Relaxed structures: Fm-3m CaO(100) on Fm-3m SrSe(100)

8 cells of CaO(100) on 5 of SrSe(100), with [010] along [01-3]; the film is strained by +3.1% and +3.1% in the plane and −1.2% along its normal. The learned potential PET-MAD placed the film on the substrate, for up to three pairs of terminations. DFT then relaxed up to 6 Å on each side of the interface, with the rest of the substrate held and the rest of the film rigid, and the same atoms of each slab alone.

The interface (64 Ca, 64 O, 30 Se and 30 Sr atoms), relaxed in r2SCAN+rVV10:
188
Lattice="4.4203 8.8405 0 -8.8405 4.4203 0 0 0 50.4" pbc="T T F"
Se 0.001 0.004 7.621
Se -4.42 4.425 7.621
Se 0.001 4.425 7.621
Se -4.42 8.845 7.621
Se 0.001 8.845 7.621
Sr -2.209 2.214 7.703
Sr -6.629 6.634 7.703
Sr -2.209 6.634 7.703
Sr 2.212 6.634 7.703
Sr -2.209 11.054 7.703
Sr -8.835 4.425 10.74
Sr -4.415 4.425 10.74
Sr 0.005 4.425 10.74
Sr -4.415 8.845 10.74
Sr 0.005 8.845 10.74
Se -2.21 2.214 10.766
Se -6.63 6.634 10.766
Se -2.21 6.634 10.766
Se 2.211 6.634 10.766
Se -2.21 11.054 10.766
Se 0 0 13.876
Sr -2.21 2.21 13.876
Se -4.42 4.42 13.876
Se 0 4.42 13.876
Sr -6.63 6.63 13.876
Sr -2.21 6.63 13.876
Sr 2.21 6.63 13.876
Se -4.42 8.841 13.876
Se 0 8.841 13.876
Sr -2.21 11.051 13.876
Sr 0 0 17.002
Se -2.21 2.21 17.002
Sr -4.42 4.42 17.002
Sr 0 4.42 17.002
Se -6.63 6.63 17.002
Se -2.21 6.63 17.002
Se 2.21 6.63 17.002
Sr -4.42 8.841 17.002
Sr 0 8.841 17.002
Se -2.21 11.051 17.002
Sr -2.21 2.206 20.142
Se -8.836 4.426 20.101
Se -4.425 4.411 20.095
Sr -2.168 6.617 20.106
Sr 2.174 6.636 20.103
Sr -6.629 6.653 20.125
Se -4.419 8.838 20.103
Sr -2.208 11.024 20.124
Se 0.008 4.409 20.159
Se -0.006 8.85 20.158
Sr -0.066 0.062 23.094
Sr -4.361 4.341 23.081
Sr -4.412 8.837 23.126
Se -2.225 6.555 23.184
Se 2.23 6.69 23.182
Se -2.213 2.206 23.313
Se -6.552 6.636 23.276
Se -2.285 11.04 23.274
Sr 0.124 4.501 23.411
Sr -0.112 8.742 23.419
O 0.466 4.793 26.014
O -0.41 8.459 26.006
Ca -1.777 6.053 26.171
Ca 1.865 7.187 26.165
Ca -0.513 2.601 26.295
O -2.882 3.984 26.346
O -3.9 7.252 26.346
Ca -6.078 8.182 26.292
O 2.973 9.263 26.332
Ca -2.696 9.476 26.287
O -4.876 10.412 26.344
Ca 0.591 10.65 26.286
Ca -5.023 5.028 26.444
Ca -3.721 12.645 26.437
O -7.209 6.005 26.485
O -1.546 11.673 26.48
O -0.551 2.772 28.615
Ca -2.718 3.886 28.635
Ca 0.557 4.97 28.558
O -1.593 6.111 28.557
O 1.668 7.146 28.555
Ca -3.809 7.211 28.638
O -6.093 8.301 28.618
Ca -0.476 8.28 28.555
O -2.674 9.377 28.615
Ca 2.799 9.356 28.632
Ca -4.951 10.459 28.633
O 0.626 10.477 28.612
O -4.93 5.012 28.696
Ca -7.168 6.085 28.707
Ca -1.589 11.58 28.704
O -3.834 12.659 28.691
Ca -0.513 2.758 30.994
O -2.723 3.863 30.994
Ca -4.933 4.968 30.994
O 0.593 4.968 30.994
O -7.143 6.073 30.994
Ca -1.618 6.073 30.994
O -3.828 7.178 30.994
Ca 1.698 7.178 30.994
Ca -6.038 8.283 30.994
O -0.513 8.283 30.994
Ca -2.723 9.388 30.994
O 2.803 9.388 30.994
O -4.933 10.493 30.994
Ca 0.593 10.493 30.994
O -1.618 11.598 30.994
Ca -3.828 12.703 30.994
O -0.513 2.758 33.361
Ca -2.723 3.863 33.361
O -4.933 4.968 33.361
Ca 0.593 4.968 33.361
Ca -7.143 6.073 33.361
O -1.618 6.073 33.361
Ca -3.828 7.178 33.361
O 1.698 7.178 33.361
O -6.038 8.283 33.361
Ca -0.513 8.283 33.361
O -2.723 9.388 33.361
Ca 2.803 9.388 33.361
Ca -4.933 10.493 33.361
O 0.593 10.493 33.361
Ca -1.618 11.598 33.361
O -3.828 12.703 33.361
Ca -0.513 2.758 35.729
O -2.723 3.863 35.729
Ca -4.933 4.968 35.729
O 0.593 4.968 35.729
O -7.143 6.073 35.729
Ca -1.618 6.073 35.729
O -3.828 7.178 35.729
Ca 1.698 7.178 35.729
Ca -6.038 8.283 35.729
O -0.513 8.283 35.729
Ca -2.723 9.388 35.729
O 2.803 9.388 35.729
O -4.933 10.493 35.729
Ca 0.593 10.493 35.729
O -1.618 11.598 35.729
Ca -3.828 12.703 35.729
O -0.513 2.758 38.096
Ca -2.723 3.863 38.096
O -4.933 4.968 38.096
Ca 0.593 4.968 38.096
Ca -7.143 6.073 38.096
O -1.618 6.073 38.096
Ca -3.828 7.178 38.096
O 1.698 7.178 38.096
O -6.038 8.283 38.096
Ca -0.513 8.283 38.096
O -2.723 9.388 38.096
Ca 2.803 9.388 38.096
Ca -4.933 10.493 38.096
O 0.593 10.493 38.096
Ca -1.618 11.598 38.096
O -3.828 12.703 38.096
Ca -0.51 2.758 40.457
O -2.725 3.862 40.452
Ca -4.93 4.968 40.457
O 0.59 4.967 40.452
O -7.146 6.073 40.452
Ca -1.615 6.073 40.457
O -3.83 7.178 40.452
Ca 1.7 7.178 40.457
Ca -6.035 8.283 40.457
O -0.515 8.283 40.452
Ca -2.72 9.388 40.457
O 2.8 9.388 40.452
O -4.935 10.493 40.452
Ca 0.595 10.493 40.457
O -1.62 11.598 40.452
Ca -3.825 12.703 40.457
O -0.514 2.755 42.758
Ca -2.721 3.861 42.779
O -4.934 4.965 42.758
Ca 0.594 4.966 42.779
Ca -7.141 6.071 42.779
O -1.619 6.07 42.758
Ca -3.826 7.176 42.779
O 1.697 7.175 42.758
O -6.039 8.28 42.758
Ca -0.511 8.281 42.779
O -2.724 9.385 42.758
Ca 2.804 9.386 42.779
Ca -4.931 10.491 42.779
O 0.592 10.49 42.758
Ca -1.616 11.596 42.779
O -3.829 12.7 42.758

The strained slab of Fm-3m CaO(100) alone (64 Ca and 64 O atoms), relaxed in r2SCAN+rVV10:
128
Lattice="4.4203 8.8405 0 -8.8405 4.4203 0 0 0 30.24" pbc="T T F"
Ca -0.512 2.757 6.895
O -2.724 3.862 6.911
Ca -4.932 4.967 6.895
O 0.592 4.967 6.911
O -7.144 6.072 6.911
Ca -1.617 6.072 6.895
O -3.829 7.177 6.911
Ca 1.698 7.177 6.895
Ca -6.037 8.282 6.895
O -0.513 8.282 6.911
Ca -2.722 9.387 6.895
O 2.802 9.387 6.911
O -4.934 10.492 6.911
Ca 0.593 10.492 6.895
O -1.618 11.598 6.911
Ca -3.827 12.702 6.895
O -0.513 2.758 9.205
Ca -2.723 3.862 9.215
O -4.933 4.968 9.205
Ca 0.593 4.967 9.215
Ca -7.143 6.072 9.215
O -1.618 6.073 9.205
Ca -3.828 7.177 9.215
O 1.697 7.178 9.205
O -6.038 8.283 9.205
Ca -0.512 8.282 9.215
O -2.723 9.388 9.205
Ca 2.803 9.387 9.215
Ca -4.933 10.492 9.215
O 0.592 10.493 9.205
Ca -1.617 11.597 9.215
O -3.828 12.703 9.205
Ca -0.513 2.758 11.57
O -2.723 3.863 11.57
Ca -4.933 4.968 11.57
O 0.593 4.968 11.57
O -7.143 6.073 11.57
Ca -1.618 6.073 11.57
O -3.828 7.178 11.57
Ca 1.698 7.178 11.57
Ca -6.038 8.283 11.57
O -0.513 8.283 11.57
Ca -2.723 9.388 11.57
O 2.803 9.388 11.57
O -4.933 10.493 11.57
Ca 0.593 10.493 11.57
O -1.618 11.598 11.57
Ca -3.828 12.703 11.57
O -0.513 2.758 13.937
Ca -2.723 3.863 13.937
O -4.933 4.968 13.937
Ca 0.593 4.968 13.937
Ca -7.143 6.073 13.937
O -1.618 6.073 13.937
Ca -3.828 7.178 13.937
O 1.698 7.178 13.937
O -6.038 8.283 13.937
Ca -0.513 8.283 13.937
O -2.723 9.388 13.937
Ca 2.803 9.388 13.937
Ca -4.933 10.493 13.937
O 0.593 10.493 13.937
Ca -1.618 11.598 13.937
O -3.828 12.703 13.937
Ca -0.513 2.758 16.304
O -2.723 3.863 16.304
Ca -4.933 4.968 16.304
O 0.593 4.968 16.304
O -7.143 6.073 16.304
Ca -1.618 6.073 16.304
O -3.828 7.178 16.304
Ca 1.698 7.178 16.304
Ca -6.038 8.283 16.304
O -0.513 8.283 16.304
Ca -2.723 9.388 16.304
O 2.803 9.388 16.304
O -4.933 10.493 16.304
Ca 0.593 10.493 16.304
O -1.618 11.598 16.304
Ca -3.828 12.703 16.304
O -0.513 2.758 18.671
Ca -2.723 3.863 18.671
O -4.933 4.968 18.671
Ca 0.593 4.968 18.671
Ca -7.143 6.073 18.671
O -1.618 6.073 18.671
Ca -3.828 7.178 18.671
O 1.698 7.178 18.671
O -6.038 8.283 18.671
Ca -0.513 8.283 18.671
O -2.723 9.388 18.671
Ca 2.803 9.388 18.671
Ca -4.933 10.493 18.671
O 0.593 10.493 18.671
Ca -1.618 11.598 18.671
O -3.828 12.703 18.671
Ca -0.51 2.758 21.033
O -2.725 3.862 21.028
Ca -4.93 4.968 21.033
O 0.59 4.967 21.028
O -7.146 6.073 21.028
Ca -1.615 6.073 21.033
O -3.83 7.178 21.028
Ca 1.7 7.178 21.033
Ca -6.035 8.283 21.033
O -0.515 8.283 21.028
Ca -2.72 9.388 21.033
O 2.8 9.388 21.028
O -4.935 10.493 21.028
Ca 0.595 10.493 21.033
O -1.62 11.598 21.028
Ca -3.825 12.703 21.033
O -0.514 2.755 23.334
O -4.934 4.965 23.334
O -1.619 6.07 23.334
O 1.697 7.175 23.334
O -6.039 8.28 23.334
O -2.724 9.385 23.334
O 0.592 10.49 23.334
O -3.829 12.7 23.334
Ca -2.721 3.861 23.354
Ca 0.594 4.966 23.354
Ca -7.141 6.071 23.354
Ca -3.826 7.176 23.354
Ca -0.511 8.281 23.354
Ca 2.804 9.386 23.354
Ca -4.931 10.491 23.354
Ca -1.616 11.596 23.354
